Relaxed structures from a DFT study of C2H5 adsorbed on Co/Si-terminated CoSi(100) precovered with 15.4 Si per nm²

They can include metastable forms and reference structures, such as a clean host or a free molecule. Learned potentials proposed many of the starting structures, and made any amorphous part.

A slab (C2Co48H5Si66), relaxed in rev-vdW-DF2 with the first 48 atoms held:
121
Lattice="12.4992 0 0 -3.1248 9.3744 0 0 0 27.5" pbc="T T F"
Co 0 2.219 6
Co 6.25 2.219 6
Co 3.125 5.344 6
Co 9.374 5.344 6
Co 0 8.469 6
Co 6.25 8.469 6
Si 0.983 0 6.055
Si 7.232 0 6.055
Si 4.107 3.125 6.055
Si 10.357 3.125 6.055
Si 0.983 6.25 6.055
Si 7.232 6.25 6.055
Si 4.687 0.58 6.874
Si 10.937 0.58 6.874
Co 2.468 1.562 6.929
Co 8.718 1.562 6.929
Si 1.562 3.704 6.874
Si 7.812 3.704 6.874
Co -0.657 4.687 6.929
Co 5.593 4.687 6.929
Si -1.562 6.829 6.874
Si 4.687 6.829 6.874
Co 2.468 7.812 6.929
Co 8.718 7.812 6.929
Co 4.687 2.468 8.21
Co 10.937 2.468 8.21
Co 1.562 5.593 8.21
Co 7.812 5.593 8.21
Co -1.562 8.718 8.21
Co 4.687 8.718 8.21
Si 0.58 1.562 8.264
Si 6.829 1.562 8.264
Si 3.704 4.687 8.264
Si 9.954 4.687 8.264
Si 0.58 7.812 8.264
Si 6.829 7.812 8.264
Co 5.344 0 9.138
Co 11.594 0 9.138
Si 3.125 0.983 9.084
Si 9.374 0.983 9.084
Co 2.219 3.125 9.138
Co 8.469 3.125 9.138
Si 0 4.107 9.084
Si 6.25 4.107 9.084
Co -0.906 6.25 9.138
Co 5.344 6.25 9.138
Si 3.125 7.232 9.084
Si 9.374 7.232 9.084
Co 0 2.218 10.421
Co 6.25 2.216 10.433
Co 3.142 5.339 10.432
Co 9.365 5.324 10.444
Co -0.001 8.464 10.433
Co 6.254 8.454 10.423
Si 0.991 0.002 10.48
Si 4.115 3.136 10.479
Si 10.35 3.124 10.485
Si 7.24 6.243 10.495
Si 0.989 6.258 10.474
Si 4.112 9.372 10.481
Si 4.688 0.593 11.281
Si 10.938 0.578 11.266
Co 2.485 1.581 11.345
Si 1.568 3.707 11.277
Si 7.818 3.699 11.305
Co -0.655 4.689 11.331
Si -1.557 6.835 11.276
Si 4.701 6.812 11.294
Co 2.466 7.815 11.34
Co 8.74 7.816 11.328
Co 8.722 1.544 11.373
Co 5.614 4.697 11.367
Co 1.614 5.545 12.638
Co 4.73 8.629 12.646
Si 6.817 1.516 12.74
Si 0.622 1.565 12.679
Co 10.957 2.417 12.666
Co 4.686 2.486 12.665
Co 7.822 5.585 12.713
Si 6.875 7.807 12.733
Co -1.552 8.712 12.676
Si 9.955 4.62 12.794
Si 3.746 4.671 12.759
Si 0.583 7.786 12.778
Si -0.046 4.064 13.44
Si 9.413 7.138 13.444
Si 3.139 0.902 13.475
Si 9.385 0.862 13.518
Si 6.286 4.005 13.502
Co -0.942 6.206 13.501
Si 3.093 7.181 13.468
Co 2.174 9.36 13.494
Co 8.488 9.369 13.502
Co 8.426 3.038 13.557
Co 2.141 3.121 13.643
Co 5.368 6.214 13.694
Si 11.539 1.823 14.891
Si 2.092 5.276 14.933
Si 4.47 2.729 15.043
Si 4.717 8.339 14.977
Si 7.689 6.163 15.091
Si -1.761 9.062 15.106
Si -0.186 7.266 15.438
Si 6.026 0.984 15.509
Si 9.006 4.186 15.457
Si 4.388 5.06 15.476
Si 8.326 1.803 15.606
Si -1.157 5.091 15.596
Si 2.206 8.127 15.614
Si 0.686 3.418 15.704
Si 8.46 8.456 15.653
Si 2.379 1.794 15.801
Si 5.774 6.727 16.388
Si 10.254 0.868 16.626
C 10.565 1.298 18.449
H 0.251 1.418 18.375
H 10.397 2.385 18.545
H 9.009 9.195 18.836
C 11.961 0.903 18.943
H 9.779 0.807 19.048
H 12.091 1.16 20.005

A slab (C2Co48H5Si66), relaxed in rev-vdW-DF2 with the first 48 atoms held:
121
Lattice="12.4992 0 0 -3.1248 9.3744 0 0 0 27.5" pbc="T T F"
Co 0 2.219 6
Co 6.25 2.219 6
Co 3.125 5.344 6
Co 9.374 5.344 6
Co 0 8.469 6
Co 6.25 8.469 6
Si 0.983 0 6.055
Si 7.232 0 6.055
Si 4.107 3.125 6.055
Si 10.357 3.125 6.055
Si 0.983 6.25 6.055
Si 7.232 6.25 6.055
Si 4.687 0.58 6.874
Si 10.937 0.58 6.874
Co 2.468 1.562 6.929
Co 8.718 1.562 6.929
Si 1.562 3.704 6.874
Si 7.812 3.704 6.874
Co -0.657 4.687 6.929
Co 5.593 4.687 6.929
Si -1.562 6.829 6.874
Si 4.687 6.829 6.874
Co 2.468 7.812 6.929
Co 8.718 7.812 6.929
Co 4.687 2.468 8.21
Co 10.937 2.468 8.21
Co 1.562 5.593 8.21
Co 7.812 5.593 8.21
Co -1.562 8.718 8.21
Co 4.687 8.718 8.21
Si 0.58 1.562 8.264
Si 6.829 1.562 8.264
Si 3.704 4.687 8.264
Si 9.954 4.687 8.264
Si 0.58 7.812 8.264
Si 6.829 7.812 8.264
Co 5.344 0 9.138
Co 11.594 0 9.138
Si 3.125 0.983 9.084
Si 9.374 0.983 9.084
Co 2.219 3.125 9.138
Co 8.469 3.125 9.138
Si 0 4.107 9.084
Si 6.25 4.107 9.084
Co -0.906 6.25 9.138
Co 5.344 6.25 9.138
Si 3.125 7.232 9.084
Si 9.374 7.232 9.084
Co -0.001 2.204 10.421
Co 6.267 2.222 10.417
Co 3.138 5.328 10.419
Co 9.372 5.355 10.44
Co -0.007 8.462 10.436
Co 6.256 8.454 10.43
Si 4.122 3.126 10.461
Si 10.356 3.137 10.467
Si 0.99 6.253 10.478
Si 7.241 6.262 10.497
Si -2.14 9.373 10.498
Si 4.108 9.372 10.479
Si 4.689 0.571 11.277
Si 10.936 0.572 11.283
Co 8.712 1.571 11.332
Si 1.552 3.688 11.272
Si 7.827 3.723 11.288
Co -0.658 4.697 11.323
Si 4.691 6.816 11.296
Si -1.549 6.852 11.303
Co 2.47 7.801 11.345
Co 2.459 1.568 11.362
Co 5.624 4.704 11.368
Co 8.732 7.835 11.397
Co 10.943 2.414 12.625
Co 4.702 2.457 12.567
Co 1.624 5.518 12.625
Co 4.707 8.675 12.642
Si 0.582 1.522 12.748
Si 3.731 4.598 12.698
Co 7.827 5.588 12.712
Si 6.835 7.781 12.739
Co -1.567 8.729 12.735
Si 6.82 1.545 12.77
Si 9.972 4.676 12.755
Si 0.596 7.799 12.792
Si 9.298 0.919 13.441
Si -0.033 4.066 13.434
Si 3.207 0.94 13.492
Co 8.468 3.093 13.516
Si 6.298 3.968 13.488
Co -0.895 6.211 13.54
Si 3.137 7.168 13.476
Si 9.416 7.158 13.522
Co 2.2 9.366 13.499
Co 2.111 3.081 13.6
Co 5.342 6.164 13.601
Co 11.48 0.015 13.703
Si 11.348 2.085 14.899
Si 2.307 5.159 14.883
Si 8 5.852 15.105
Si 4.982 7.995 15.095
Si -1.591 8.988 15.141
Si 4.58 4.51 15.287
Si 5.97 1.019 15.431
Si 0.067 7.325 15.441
Si 9.408 3.983 15.515
Si 8.256 1.936 15.605
Si 2.496 8.091 15.641
Si 9.962 0.162 15.717
Si 2.379 1.781 15.67
Si 0.732 3.414 15.708
Si -0.927 5.18 15.689
Si 8.774 8.13 15.843
Si 5.934 6.156 16.203
Si 4.476 2.467 16.476
C 4.696 2.757 18.339
H 5.722 3.134 18.494
H 3.729 4.717 18.466
H 4.647 1.771 18.831
H 2.637 3.355 18.788
C 3.664 3.723 18.935
H 3.823 3.854 20.016

A slab (C2Co48H5Si66), relaxed in rev-vdW-DF2 with the first 48 atoms held:
121
Lattice="12.4992 0 0 -3.1248 9.3744 0 0 0 27.5" pbc="T T F"
Co 0 2.219 6
Co 6.25 2.219 6
Co 3.125 5.344 6
Co 9.374 5.344 6
Co 0 8.469 6
Co 6.25 8.469 6
Si 0.983 0 6.055
Si 7.232 0 6.055
Si 4.107 3.125 6.055
Si 10.357 3.125 6.055
Si 0.983 6.25 6.055
Si 7.232 6.25 6.055
Si 4.687 0.58 6.874
Si 10.937 0.58 6.874
Co 2.468 1.562 6.929
Co 8.718 1.562 6.929
Si 1.562 3.704 6.874
Si 7.812 3.704 6.874
Co -0.657 4.687 6.929
Co 5.593 4.687 6.929
Si -1.562 6.829 6.874
Si 4.687 6.829 6.874
Co 2.468 7.812 6.929
Co 8.718 7.812 6.929
Co 4.687 2.468 8.21
Co 10.937 2.468 8.21
Co 1.562 5.593 8.21
Co 7.812 5.593 8.21
Co -1.562 8.718 8.21
Co 4.687 8.718 8.21
Si 0.58 1.562 8.264
Si 6.829 1.562 8.264
Si 3.704 4.687 8.264
Si 9.954 4.687 8.264
Si 0.58 7.812 8.264
Si 6.829 7.812 8.264
Co 5.344 0 9.138
Co 11.594 0 9.138
Si 3.125 0.983 9.084
Si 9.374 0.983 9.084
Co 2.219 3.125 9.138
Co 8.469 3.125 9.138
Si 0 4.107 9.084
Si 6.25 4.107 9.084
Co -0.906 6.25 9.138
Co 5.344 6.25 9.138
Si 3.125 7.232 9.084
Si 9.374 7.232 9.084
Co -0.001 2.218 10.421
Co 6.25 2.216 10.434
Co 3.142 5.339 10.432
Co 9.364 5.323 10.444
Co 0 8.464 10.432
Co 6.254 8.453 10.423
Si 0.991 0.002 10.48
Si 4.115 3.137 10.479
Si 10.35 3.123 10.485
Si 7.239 6.243 10.496
Si 0.989 6.258 10.473
Si 4.113 9.372 10.481
Si 4.688 0.593 11.281
Si 10.938 0.578 11.267
Co 2.485 1.582 11.344
Si 1.568 3.707 11.278
Si 7.818 3.699 11.305
Co -0.656 4.689 11.33
Si -1.557 6.835 11.275
Si 4.701 6.812 11.294
Co 2.467 7.815 11.34
Co 8.74 7.816 11.328
Co 8.723 1.543 11.373
Co 5.613 4.697 11.367
Co 1.613 5.545 12.638
Co 4.73 8.629 12.647
Si 6.816 1.516 12.74
Si 0.622 1.565 12.679
Co 10.956 2.416 12.668
Co 4.685 2.486 12.666
Co 7.821 5.586 12.715
Si 6.875 7.808 12.734
Co -1.551 8.713 12.674
Si 9.955 4.62 12.791
Si 3.745 4.671 12.76
Si 0.583 7.786 12.777
Si -0.048 4.065 13.44
Si 9.414 7.138 13.443
Si 3.14 0.902 13.474
Si 9.384 0.861 13.521
Si 6.285 4.005 13.502
Co -0.942 6.207 13.498
Si 3.092 7.179 13.467
Co 2.174 9.36 13.493
Co 8.492 9.368 13.505
Co 8.425 3.039 13.554
Co 2.138 3.121 13.645
Co 5.365 6.214 13.695
Si 11.534 1.826 14.891
Si 2.085 5.275 14.934
Si 4.467 2.729 15.044
Si 4.714 8.338 14.977
Si 7.682 6.172 15.093
Si -1.764 9.065 15.103
Si 9 4.192 15.445
Si -0.188 7.268 15.434
Si 6.026 0.987 15.506
Si 4.382 5.059 15.476
Si 8.328 1.802 15.606
Si -1.161 5.094 15.592
Si 2.206 8.13 15.613
Si 0.68 3.417 15.707
Si 8.461 8.456 15.658
Si 2.376 1.795 15.802
Si 5.764 6.726 16.39
Si 10.254 0.865 16.629
H 10.627 3.456 18.338
C 10.582 1.27 18.457
H 11.668 1.139 18.605
H 9.042 2.792 18.777
C 10.126 2.66 18.911
H 10.093 0.481 19.053
H 10.356 2.819 19.976

A slab (C2Co48H5Si66), relaxed in rev-vdW-DF2 with the first 48 atoms held:
121
Lattice="12.4992 0 0 -3.1248 9.3744 0 0 0 27.5" pbc="T T F"
Co 0 2.219 6
Co 6.25 2.219 6
Co 3.125 5.344 6
Co 9.374 5.344 6
Co 0 8.469 6
Co 6.25 8.469 6
Si 0.983 0 6.055
Si 7.232 0 6.055
Si 4.107 3.125 6.055
Si 10.357 3.125 6.055
Si 0.983 6.25 6.055
Si 7.232 6.25 6.055
Si 4.687 0.58 6.874
Si 10.937 0.58 6.874
Co 2.468 1.562 6.929
Co 8.718 1.562 6.929
Si 1.562 3.704 6.874
Si 7.812 3.704 6.874
Co -0.657 4.687 6.929
Co 5.593 4.687 6.929
Si -1.562 6.829 6.874
Si 4.687 6.829 6.874
Co 2.468 7.812 6.929
Co 8.718 7.812 6.929
Co 4.687 2.468 8.21
Co 10.937 2.468 8.21
Co 1.562 5.593 8.21
Co 7.812 5.593 8.21
Co -1.562 8.718 8.21
Co 4.687 8.718 8.21
Si 0.58 1.562 8.264
Si 6.829 1.562 8.264
Si 3.704 4.687 8.264
Si 9.954 4.687 8.264
Si 0.58 7.812 8.264
Si 6.829 7.812 8.264
Co 5.344 0 9.138
Co 11.594 0 9.138
Si 3.125 0.983 9.084
Si 9.374 0.983 9.084
Co 2.219 3.125 9.138
Co 8.469 3.125 9.138
Si 0 4.107 9.084
Si 6.25 4.107 9.084
Co -0.906 6.25 9.138
Co 5.344 6.25 9.138
Si 3.125 7.232 9.084
Si 9.374 7.232 9.084
Co 0.011 2.213 10.421
Co 6.258 2.215 10.423
Co 3.13 5.339 10.436
Co 9.371 5.343 10.447
Co -0.011 8.447 10.44
Co 6.253 8.455 10.42
Si 7.234 -0.001 10.477
Si 4.119 3.134 10.462
Si 10.365 3.142 10.471
Si 0.983 6.242 10.491
Si 7.241 6.253 10.493
Si -2.139 9.368 10.486
Si 4.688 0.572 11.263
Si 10.934 0.573 11.271
Co 2.477 1.568 11.327
Co 8.72 1.565 11.334
Si 1.565 3.696 11.29
Si 7.82 3.711 11.298
Co 5.627 4.703 11.343
Si -1.558 6.838 11.303
Si 4.702 6.827 11.29
Co 2.469 7.797 11.349
Co -0.643 4.696 11.36
Co 8.732 7.824 11.367
Co 10.981 2.416 12.616
Co 4.721 2.461 12.599
Si 0.615 1.539 12.716
Si 3.772 4.683 12.691
Co 1.619 5.514 12.701
Co 7.804 5.586 12.712
Si 6.848 7.807 12.72
Co -1.578 8.731 12.716
Co 4.709 8.669 12.651
Si 6.834 1.525 12.754
Si 9.953 4.647 12.764
Si 0.58 7.763 12.78
Si 3.166 0.876 13.429
Si 9.331 0.92 13.448
Co 8.444 3.066 13.544
Si 6.263 3.994 13.505
Si -0.007 4.062 13.517
Si 3.1 7.176 13.493
Si 9.393 7.156 13.497
Co 2.164 9.352 13.472
Co 2.263 3.073 13.594
Co -0.939 6.219 13.56
Co 8.37 9.372 13.618
Co 5.348 6.249 13.656
Si 11.542 2.072 14.848
Si 4.308 2.783 14.904
Si 2.216 5.14 14.927
Si 4.845 8.224 15.023
Si 7.768 6.012 15.088
Si -1.683 9.156 15.161
Si -0.126 7.358 15.419
Si 5.831 1.041 15.464
Si 1.332 2.184 15.531
Si 9.145 4.132 15.515
Si 4.512 5.049 15.461
Si 8.17 1.957 15.616
Si -1.078 5.068 15.617
Si 2.319 8.123 15.623
Si 10.093 0.382 15.759
Si 8.722 8.172 15.782
Si 5.915 6.607 16.461
Si 0.872 4.258 16.663
C 1.252 4.709 18.46
H 1.22 5.809 18.538
H 2.292 4.402 18.667
H -0.756 4.378 19.265
H 0.304 2.958 19.377
C 0.279 4.056 19.452
H 0.532 4.325 20.488

A slab (C2Co48H5Si66), relaxed in rev-vdW-DF2 with the first 48 atoms held:
121
Lattice="12.4992 0 0 -3.1248 9.3744 0 0 0 27.5" pbc="T T F"
Co 0 2.219 6
Co 6.25 2.219 6
Co 3.125 5.344 6
Co 9.374 5.344 6
Co 0 8.469 6
Co 6.25 8.469 6
Si 0.983 0 6.055
Si 7.232 0 6.055
Si 4.107 3.125 6.055
Si 10.357 3.125 6.055
Si 0.983 6.25 6.055
Si 7.232 6.25 6.055
Si 4.687 0.58 6.874
Si 10.937 0.58 6.874
Co 2.468 1.562 6.929
Co 8.718 1.562 6.929
Si 1.562 3.704 6.874
Si 7.812 3.704 6.874
Co -0.657 4.687 6.929
Co 5.593 4.687 6.929
Si -1.562 6.829 6.874
Si 4.687 6.829 6.874
Co 2.468 7.812 6.929
Co 8.718 7.812 6.929
Co 4.687 2.468 8.21
Co 10.937 2.468 8.21
Co 1.562 5.593 8.21
Co 7.812 5.593 8.21
Co -1.562 8.718 8.21
Co 4.687 8.718 8.21
Si 0.58 1.562 8.264
Si 6.829 1.562 8.264
Si 3.704 4.687 8.264
Si 9.954 4.687 8.264
Si 0.58 7.812 8.264
Si 6.829 7.812 8.264
Co 5.344 0 9.138
Co 11.594 0 9.138
Si 3.125 0.983 9.084
Si 9.374 0.983 9.084
Co 2.219 3.125 9.138
Co 8.469 3.125 9.138
Si 0 4.107 9.084
Si 6.25 4.107 9.084
Co -0.906 6.25 9.138
Co 5.344 6.25 9.138
Si 3.125 7.232 9.084
Si 9.374 7.232 9.084
Co -0.001 2.218 10.421
Co 6.25 2.216 10.434
Co 3.142 5.339 10.432
Co 9.364 5.323 10.444
Co -0.001 8.464 10.432
Co 6.254 8.454 10.424
Si 0.991 0.002 10.48
Si 4.115 3.137 10.479
Si 10.35 3.123 10.485
Si 7.239 6.243 10.496
Si 0.989 6.258 10.473
Si 4.113 9.372 10.481
Si 4.688 0.593 11.281
Si 10.938 0.578 11.268
Co 2.485 1.582 11.344
Si 1.568 3.707 11.277
Si 7.818 3.699 11.305
Co -0.655 4.689 11.33
Si -1.557 6.835 11.275
Si 4.702 6.812 11.294
Co 2.467 7.815 11.34
Co 8.739 7.816 11.329
Co 8.723 1.543 11.374
Co 5.613 4.697 11.367
Co 1.613 5.545 12.637
Co 4.73 8.629 12.648
Si 6.817 1.515 12.74
Si 0.622 1.566 12.679
Co 10.957 2.417 12.668
Co 4.685 2.486 12.665
Co 7.822 5.586 12.715
Si 6.875 7.808 12.735
Co -1.552 8.713 12.673
Si 9.955 4.62 12.79
Si 3.745 4.671 12.76
Si 0.582 7.786 12.777
Si -0.047 4.065 13.44
Si 9.414 7.138 13.443
Si 3.139 0.902 13.473
Si 9.385 0.862 13.521
Si 6.285 4.005 13.501
Co -0.943 6.207 13.498
Si 3.091 7.181 13.468
Co 2.174 9.36 13.493
Co 8.493 9.369 13.506
Co 8.425 3.039 13.555
Co 2.14 3.121 13.644
Co 5.366 6.214 13.696
Si 11.535 1.828 14.891
Si 2.087 5.277 14.933
Si 4.468 2.729 15.044
Si 4.713 8.341 14.978
Si 7.68 6.168 15.092
Si -1.773 9.071 15.101
Si 9 4.191 15.447
Si -0.198 7.275 15.433
Si 6.025 0.983 15.509
Si 4.383 5.059 15.476
Si 8.327 1.8 15.605
Si -1.161 5.096 15.591
Si 2.198 8.127 15.611
Si 0.682 3.421 15.706
Si 8.454 8.454 15.659
Si 2.375 1.797 15.801
Si 5.764 6.726 16.391
Si 10.255 0.869 16.63
H 10.709 3.45 18.339
C 10.588 1.267 18.457
H 11.67 1.102 18.608
H 9.098 2.841 18.767
C 10.177 2.671 18.908
H 10.072 0.494 19.053
H 10.405 2.823 19.974

A slab (Co48Si66), relaxed in rev-vdW-DF2 with the first 48 atoms held:
114
Lattice="12.4992 0 0 -3.1248 9.3744 0 0 0 27.5" pbc="T T F"
Co 0 2.219 6
Co 6.25 2.219 6
Co 3.125 5.344 6
Co 9.374 5.344 6
Co 0 8.469 6
Co 6.25 8.469 6
Si 0.983 0 6.055
Si 7.232 0 6.055
Si 4.107 3.125 6.055
Si 10.357 3.125 6.055
Si 0.983 6.25 6.055
Si 7.232 6.25 6.055
Si 4.687 0.58 6.874
Si 10.937 0.58 6.874
Co 2.468 1.562 6.929
Co 8.718 1.562 6.929
Si 1.562 3.704 6.874
Si 7.812 3.704 6.874
Co -0.657 4.687 6.929
Co 5.593 4.687 6.929
Si -1.562 6.829 6.874
Si 4.687 6.829 6.874
Co 2.468 7.812 6.929
Co 8.718 7.812 6.929
Co 4.687 2.468 8.21
Co 10.937 2.468 8.21
Co 1.562 5.593 8.21
Co 7.812 5.593 8.21
Co -1.562 8.718 8.21
Co 4.687 8.718 8.21
Si 0.58 1.562 8.264
Si 6.829 1.562 8.264
Si 3.704 4.687 8.264
Si 9.954 4.687 8.264
Si 0.58 7.812 8.264
Si 6.829 7.812 8.264
Co 5.344 0 9.138
Co 11.594 0 9.138
Si 3.125 0.983 9.084
Si 9.374 0.983 9.084
Co 2.219 3.125 9.138
Co 8.469 3.125 9.138
Si 0 4.107 9.084
Si 6.25 4.107 9.084
Co -0.906 6.25 9.138
Co 5.344 6.25 9.138
Si 3.125 7.232 9.084
Si 9.374 7.232 9.084
Co 0 2.22 10.419
Co 6.248 2.217 10.431
Co 3.142 5.34 10.432
Co 9.369 5.327 10.438
Co -0.001 8.465 10.432
Co 6.25 8.452 10.425
Si 0.989 0.001 10.484
Si 4.113 3.136 10.483
Si 10.35 3.127 10.484
Si 7.241 6.245 10.493
Si 0.989 6.257 10.476
Si 4.109 9.366 10.484
Si 4.685 0.592 11.282
Si 10.937 0.579 11.259
Si 1.571 3.704 11.28
Si 7.818 3.702 11.299
Co -0.654 4.69 11.33
Si -1.557 6.832 11.284
Si 4.7 6.813 11.302
Co 2.47 7.81 11.343
Co 8.745 7.81 11.327
Co 8.714 1.544 11.356
Co 2.478 1.577 11.352
Co 5.613 4.698 11.369
Co 1.617 5.54 12.642
Si 6.817 1.52 12.742
Si 0.614 1.564 12.7
Co 10.949 2.425 12.656
Co 4.681 2.489 12.665
Co 7.83 5.587 12.697
Si 6.877 7.808 12.735
Co 4.729 8.631 12.662
Co -1.554 8.705 12.681
Si 9.957 4.636 12.797
Si 3.748 4.671 12.768
Si 0.586 7.79 12.777
Si -0.047 4.051 13.432
Co 11.599 0.006 13.461
Si 3.138 0.894 13.483
Si 9.386 0.865 13.491
Co 8.429 3.044 13.53
Si 6.296 4.007 13.5
Co -0.926 6.203 13.509
Si 3.095 7.186 13.488
Si 9.41 7.161 13.479
Co 2.173 9.368 13.486
Co 2.14 3.109 13.648
Co 5.381 6.204 13.687
Si 11.443 1.739 14.941
Si 2.057 5.266 14.945
Si 4.767 8.315 15.004
Si 4.465 2.748 15.055
Si 7.743 6.138 15.087
Si -1.626 8.94 15.136
Si 6.08 1.045 15.453
Si 9.036 4.143 15.451
Si 4.372 5.078 15.471
Si -0.04 7.164 15.473
Si 8.443 1.758 15.605
Si -1.133 5.048 15.596
Si 2.295 8.18 15.631
Si 8.528 8.489 15.623
Si 0.66 3.325 15.671
Si 2.404 1.759 15.817
Si 5.827 6.691 16.372
Si 10.322 0.884 16.905
